Relaxed structures from a DFT study of an adatom of F on free-standing monolayer GaSe

They can include metastable forms and reference structures, such as a clean host or a free molecule. Learned potentials proposed many of the starting structures, and made any amorphous part.

A slab (FGa72Se72, charge +1), relaxed in rev-vdW-DF2:
145
Lattice="22.7553 0 0 -11.3777 19.7067 0 0 0 21" pbc="T T F"
Se 3.815 2.203 6.958
Se 7.594 2.195 6.962
Se 11.378 2.191 6.957
Se 15.162 2.195 6.962
Se 18.94 2.203 6.96
Se 0 2.325 6.982
Se -1.903 5.474 6.985
Se 1.903 5.474 6.985
Se 5.697 5.479 6.962
Se 9.485 5.476 6.956
Se 13.271 5.476 6.956
Se 17.058 5.479 6.963
Se -3.793 8.762 6.954
Se 0 8.753 6.963
Se 3.793 8.762 6.954
Se 7.586 8.758 6.957
Se 11.378 8.755 6.956
Se 15.169 8.758 6.957
Se -5.686 12.04 6.954
Se -1.896 12.043 6.96
Se 1.897 12.043 6.96
Se 5.686 12.041 6.954
Se 9.482 12.033 6.962
Se 13.274 12.033 6.962
Se -7.588 15.322 6.985
Se -3.797 15.33 6.962
Se 0 15.328 6.96
Se 3.797 15.33 6.962
Se 7.588 15.322 6.986
Se 11.377 15.301 6.96
Se -9.364 18.544 6.981
Se 9.364 18.544 6.981
Se -5.685 18.617 6.984
Se -1.892 18.611 6.954
Se 1.893 18.611 6.954
Se 5.686 18.617 6.986
Ga 0 -0.001 7.373
Ga 7.614 0.009 8.147
Ga 11.378 0.003 8.139
Ga 15.141 0.01 8.147
Ga 9.493 3.293 8.143
Ga 13.263 3.293 8.143
Ga 3.815 6.589 8.148
Ga 7.598 6.575 8.143
Ga 11.378 6.569 8.141
Ga 15.157 6.574 8.143
Ga 18.94 6.589 8.148
Ga 9.483 9.839 8.143
Ga 13.272 9.839 8.143
Ga -1.898 9.855 8.142
Ga 1.898 9.855 8.143
Ga 5.691 9.852 8.14
Ga 17.064 9.852 8.14
Ga -3.792 13.136 8.143
Ga 0 13.138 8.142
Ga 3.792 13.136 8.142
Ga 7.579 13.108 8.148
Ga 15.177 13.108 8.147
Ga -1.894 16.423 8.142
Ga 1.894 16.423 8.143
Ga 3.876 0.066 8.198
Ga 18.881 0.067 8.199
Ga 1.996 3.323 8.199
Ga 5.725 3.305 8.154
Ga 17.03 3.306 8.154
Ga 20.76 3.323 8.2
Ga 0 6.581 8.162
Ga 11.378 13.095 8.154
Ga 9.497 16.318 8.199
Ga 13.258 16.317 8.198
Ga -5.678 16.416 8.161
Ga 5.678 16.416 8.162
Ga 7.611 0.005 10.604
Ga 11.378 0.002 10.599
Ga 15.144 0.005 10.604
Ga 5.713 3.298 10.617
Ga 9.491 3.292 10.601
Ga 13.264 3.292 10.602
Ga 17.042 3.298 10.617
Ga 0 6.58 10.616
Ga 3.81 6.589 10.604
Ga 7.597 6.573 10.602
Ga 11.378 6.569 10.601
Ga 15.159 6.573 10.602
Ga 18.945 6.589 10.605
Ga 9.483 9.841 10.601
Ga 13.272 9.841 10.602
Ga -5.69 9.852 10.599
Ga -1.898 9.856 10.602
Ga 1.898 9.856 10.602
Ga 5.69 9.852 10.599
Ga -3.791 13.135 10.602
Ga 0 13.137 10.599
Ga 3.791 13.135 10.602
Ga 7.577 13.112 10.604
Ga 11.378 13.109 10.617
Ga 15.179 13.112 10.604
Ga -5.678 16.416 10.615
Ga -1.893 16.422 10.601
Ga 1.893 16.422 10.602
Ga 5.678 16.416 10.616
Ga 3.824 0.038 10.652
Ga 18.932 0.037 10.652
Ga 1.945 3.293 10.653
Ga 20.809 3.293 10.654
Ga 9.499 16.377 10.653
Ga 13.258 16.376 10.652
Se 3.821 2.206 11.836
Se 7.599 2.193 11.786
Se 11.378 2.189 11.782
Se 15.157 2.193 11.787
Se 18.934 2.205 11.836
Se -1.914 5.498 11.785
Se 1.914 5.497 11.784
Se 5.698 5.484 11.786
Se 9.485 5.476 11.785
Se 13.27 5.476 11.785
Se 17.057 5.484 11.787
Se -3.796 8.767 11.786
Se 0 8.765 11.787
Se 3.796 8.767 11.786
Se 7.585 8.759 11.782
Se 11.378 8.754 11.785
Se 15.171 8.759 11.782
Se -5.683 12.035 11.786
Se -1.895 12.043 11.78
Se 1.895 12.043 11.78
Se 5.683 12.035 11.786
Se 9.477 12.03 11.787
Se 13.278 12.03 11.787
Se -7.573 15.3 11.783
Se -3.786 15.324 11.787
Se 0 15.326 11.78
Se 3.786 15.324 11.788
Se 7.574 15.3 11.784
Se 11.378 15.294 11.835
Se -5.659 18.615 11.783
Se -1.887 18.61 11.785
Se 1.887 18.61 11.786
Se 5.66 18.616 11.783
Se 0 2.413 11.913
Se -9.288 18.5 11.911
Se 9.289 18.501 11.913
Ga 0.001 0.001 12.262
F -11.373 19.702 14.046

A slab (FGa72Se72, net moment 1 μB), relaxed in rev-vdW-DF2:
145
Lattice="22.7553 0 0 -11.3777 19.7067 0 0 0 21" pbc="T T F"
Se -0.001 2.199 7.038
Se 3.791 2.189 6.986
Se 7.584 2.192 6.973
Se 11.377 2.19 6.969
Se 15.17 2.192 6.974
Se 18.963 2.189 6.988
Se -1.9 5.474 6.987
Se 1.898 5.474 6.987
Se 5.69 5.472 6.973
Se 9.482 5.475 6.968
Se 13.273 5.474 6.968
Se 17.064 5.472 6.974
Se -3.793 8.76 6.967
Se -0.001 8.757 6.972
Se 3.792 8.761 6.966
Se 7.585 8.758 6.969
Se 11.377 8.757 6.968
Se 15.169 8.758 6.969
Se -5.688 12.042 6.966
Se -1.897 12.043 6.971
Se 1.896 12.043 6.971
Se 5.686 12.042 6.967
Se 9.483 12.042 6.974
Se 13.271 12.042 6.974
Se -7.587 15.325 6.987
Se -3.794 15.328 6.972
Se 0 15.327 6.971
Se 3.793 15.328 6.973
Se 7.586 15.325 6.988
Se 11.376 15.328 6.987
Se -9.474 18.607 7.038
Se -5.688 18.614 6.986
Se -1.895 18.611 6.966
Se 1.894 18.611 6.967
Se 5.687 18.614 6.988
Se 9.473 18.607 7.039
Ga 11.377 0 8.147
Ga 9.483 3.287 8.149
Ga 13.272 3.287 8.15
Ga 7.587 6.569 8.149
Ga 11.377 6.569 8.148
Ga 15.167 6.569 8.15
Ga -5.689 9.853 8.148
Ga 5.688 9.854 8.147
Ga 9.482 9.851 8.15
Ga 13.272 9.851 8.15
Ga 3.807 0.005 8.174
Ga 7.595 0.002 8.152
Ga 15.159 0.002 8.153
Ga 18.948 0.005 8.176
Ga 1.908 3.294 8.174
Ga 5.691 3.286 8.158
Ga 17.063 3.286 8.159
Ga 20.847 3.294 8.175
Ga -0.001 6.573 8.161
Ga 3.799 6.577 8.152
Ga 18.955 6.577 8.153
Ga -1.898 9.853 8.151
Ga 1.896 9.853 8.15
Ga -3.794 13.137 8.15
Ga -0.001 13.138 8.15
Ga 3.792 13.137 8.151
Ga 7.581 13.127 8.153
Ga 11.377 13.134 8.159
Ga 15.173 13.127 8.152
Ga -5.686 16.42 8.16
Ga -1.897 16.423 8.15
Ga 1.895 16.423 8.151
Ga 5.685 16.42 8.162
Ga 9.478 16.407 8.176
Ga 13.276 16.407 8.174
Ga -0.001 0 8.284
Ga 3.812 0.029 10.629
Ga 7.599 0.001 10.608
Ga 11.377 -0.001 10.606
Ga 15.155 0.001 10.609
Ga 18.943 0.028 10.631
Ga 1.931 3.287 10.629
Ga 5.698 3.29 10.618
Ga 9.484 3.287 10.607
Ga 13.27 3.287 10.608
Ga 17.056 3.29 10.619
Ga 20.824 3.286 10.63
Ga -3.801 6.581 10.609
Ga -0.001 6.572 10.617
Ga 3.8 6.581 10.608
Ga 7.588 6.57 10.607
Ga 11.377 6.569 10.606
Ga 15.166 6.57 10.608
Ga 9.481 9.849 10.608
Ga 13.273 9.849 10.608
Ga -5.689 9.854 10.606
Ga -1.897 9.854 10.609
Ga 1.896 9.854 10.609
Ga 5.687 9.854 10.606
Ga -7.579 13.125 10.608
Ga -3.793 13.137 10.609
Ga -0.001 13.138 10.608
Ga 3.791 13.137 10.609
Ga 7.578 13.125 10.609
Ga 11.377 13.126 10.619
Ga -5.686 16.42 10.617
Ga -1.896 16.422 10.609
Ga 1.895 16.422 10.609
Ga 5.685 16.42 10.618
Ga 9.496 16.392 10.631
Ga 13.258 16.391 10.629
Se 3.81 2.2 11.826
Se 7.593 2.19 11.79
Se 11.377 2.189 11.785
Se 15.161 2.191 11.791
Se 18.945 2.2 11.827
Se -1.911 5.493 11.789
Se 1.911 5.493 11.789
Se 5.693 5.481 11.79
Se 9.483 5.475 11.787
Se 13.271 5.475 11.788
Se 17.061 5.481 11.791
Se -3.796 8.765 11.79
Se -0.001 8.763 11.791
Se 3.795 8.765 11.79
Se 7.584 8.759 11.785
Se 11.377 8.756 11.787
Se 15.17 8.759 11.785
Se -5.685 12.037 11.79
Se -1.896 12.043 11.786
Se 1.895 12.043 11.787
Se 5.684 12.037 11.79
Se 9.477 12.035 11.791
Se 13.277 12.035 11.79
Se -7.577 15.305 11.789
Se -3.789 15.325 11.79
Se -0.001 15.326 11.787
Se 3.787 15.325 11.791
Se 7.575 15.305 11.79
Se 11.377 15.307 11.827
Se -5.665 18.615 11.789
Se -1.89 18.611 11.79
Se 1.888 18.611 11.79
Se 5.664 18.615 11.79
Se 0 2.419 11.932
Se -9.283 18.498 11.931
Se 9.282 18.497 11.935
Ga 0 0 12.239
F 0.003 0.001 14.034

A slab (FGa72Se72, charge -1), relaxed in rev-vdW-DF2:
145
Lattice="22.7553 0 0 -11.3777 19.7067 0 0 0 21" pbc="T T F"
Se 0 2.128 7.008
Se 3.777 2.181 7.002
Se 7.577 2.191 6.977
Se 11.378 2.189 6.973
Se 15.178 2.191 6.976
Se 18.978 2.181 7.001
Se -1.898 5.467 6.992
Se 1.898 5.467 6.993
Se 5.686 5.467 6.977
Se 9.48 5.473 6.972
Se 13.275 5.473 6.971
Se 17.069 5.467 6.976
Se -3.792 8.759 6.968
Se 0 8.759 6.971
Se 3.792 8.759 6.968
Se 7.585 8.758 6.973
Se 11.378 8.759 6.971
Se 15.171 8.759 6.973
Se -5.688 12.043 6.968
Se -1.897 12.043 6.972
Se 1.897 12.042 6.972
Se 5.688 12.043 6.968
Se 9.486 12.049 6.976
Se 13.269 12.049 6.976
Se -7.592 15.329 6.992
Se -3.792 15.327 6.97
Se 0 15.328 6.972
Se 3.792 15.327 6.97
Se 7.591 15.329 6.992
Se 11.377 15.345 7.001
Se -9.535 18.643 7.007
Se -5.694 18.616 6.992
Se -1.896 18.611 6.968
Se 1.896 18.611 6.968
Se 5.694 18.616 6.991
Se 9.535 18.643 7.007
Ga -1.832 3.246 8.144
Ga 1.832 3.246 8.145
Ga 9.475 3.281 8.149
Ga 13.28 3.281 8.149
Ga 7.579 6.565 8.149
Ga 11.378 6.569 8.147
Ga 15.176 6.565 8.148
Ga -5.685 9.856 8.146
Ga -1.895 9.85 8.148
Ga 1.895 9.85 8.149
Ga 5.685 9.856 8.146
Ga 9.482 9.86 8.149
Ga 13.274 9.86 8.148
Ga -3.795 13.14 8.148
Ga 0 13.138 8.148
Ga 3.795 13.14 8.148
Ga -1.899 16.423 8.148
Ga 1.899 16.423 8.148
Ga -9.482 16.497 8.143
Ga 9.482 16.497 8.144
Ga -7.651 19.67 8.144
Ga 0 19.702 8.146
Ga 7.65 19.67 8.143
Ga 5.667 3.272 8.16
Ga 17.088 3.272 8.159
Ga -3.788 6.567 8.151
Ga 0 6.564 8.154
Ga 3.788 6.567 8.151
Ga -7.585 13.142 8.15
Ga 7.585 13.142 8.15
Ga 11.378 13.163 8.159
Ga -5.693 16.424 8.153
Ga 5.693 16.424 8.152
Ga -3.796 19.704 8.151
Ga 3.797 19.704 8.15
Ga 0 0 8.77
Ga 3.773 0.009 10.608
Ga 7.591 -0.002 10.605
Ga 15.165 -0.002 10.604
Ga 18.983 0.008 10.607
Ga 1.893 3.262 10.609
Ga 5.681 3.28 10.617
Ga 9.477 3.282 10.606
Ga 13.278 3.282 10.606
Ga 17.074 3.28 10.616
Ga 20.862 3.263 10.609
Ga -3.794 6.574 10.605
Ga 0 6.567 10.61
Ga 3.794 6.574 10.605
Ga 7.581 6.566 10.607
Ga 11.378 6.569 10.604
Ga 15.174 6.566 10.606
Ga -5.684 9.856 10.604
Ga -1.895 9.851 10.607
Ga 1.895 9.851 10.607
Ga 5.684 9.856 10.604
Ga 9.481 9.858 10.606
Ga 13.274 9.858 10.606
Ga -7.581 13.133 10.604
Ga -3.794 13.14 10.607
Ga 0 13.138 10.605
Ga 3.794 13.14 10.607
Ga 7.581 13.134 10.604
Ga 11.378 13.147 10.616
Ga -5.691 16.423 10.609
Ga -1.899 16.422 10.607
Ga 1.899 16.422 10.607
Ga 5.69 16.423 10.609
Ga 9.499 16.435 10.608
Ga 13.256 16.435 10.608
Ga 0 19.701 10.604
Se 3.795 2.19 11.81
Se 7.588 2.188 11.79
Se 11.378 2.188 11.78
Se 15.167 2.188 11.789
Se 18.961 2.19 11.808
Se -1.909 5.486 11.777
Se 1.909 5.486 11.778
Se 5.69 5.477 11.79
Se 9.483 5.474 11.783
Se 13.273 5.474 11.782
Se 17.066 5.477 11.789
Se -3.794 8.764 11.787
Se 0 8.763 11.789
Se 3.794 8.764 11.787
Se 7.584 8.759 11.78
Se 11.378 8.757 11.782
Se 15.171 8.759 11.78
Se -5.685 12.038 11.787
Se -1.896 12.043 11.782
Se 1.896 12.043 11.782
Se 5.685 12.039 11.787
Se 9.479 12.041 11.789
Se 13.276 12.04 11.789
Se -7.581 15.311 11.777
Se -3.789 15.325 11.788
Se 0 15.326 11.782
Se 3.789 15.325 11.788
Se 7.581 15.311 11.776
Se 11.377 15.325 11.808
Se -5.673 18.617 11.777
Se -1.89 18.61 11.787
Se 1.891 18.61 11.787
Se 5.673 18.616 11.776
Se 0 2.437 12.002
Se -9.266 18.487 12.001
Se 9.266 18.488 12.001
Ga 0.001 -0.001 12.219
F 0 -0.002 14.032
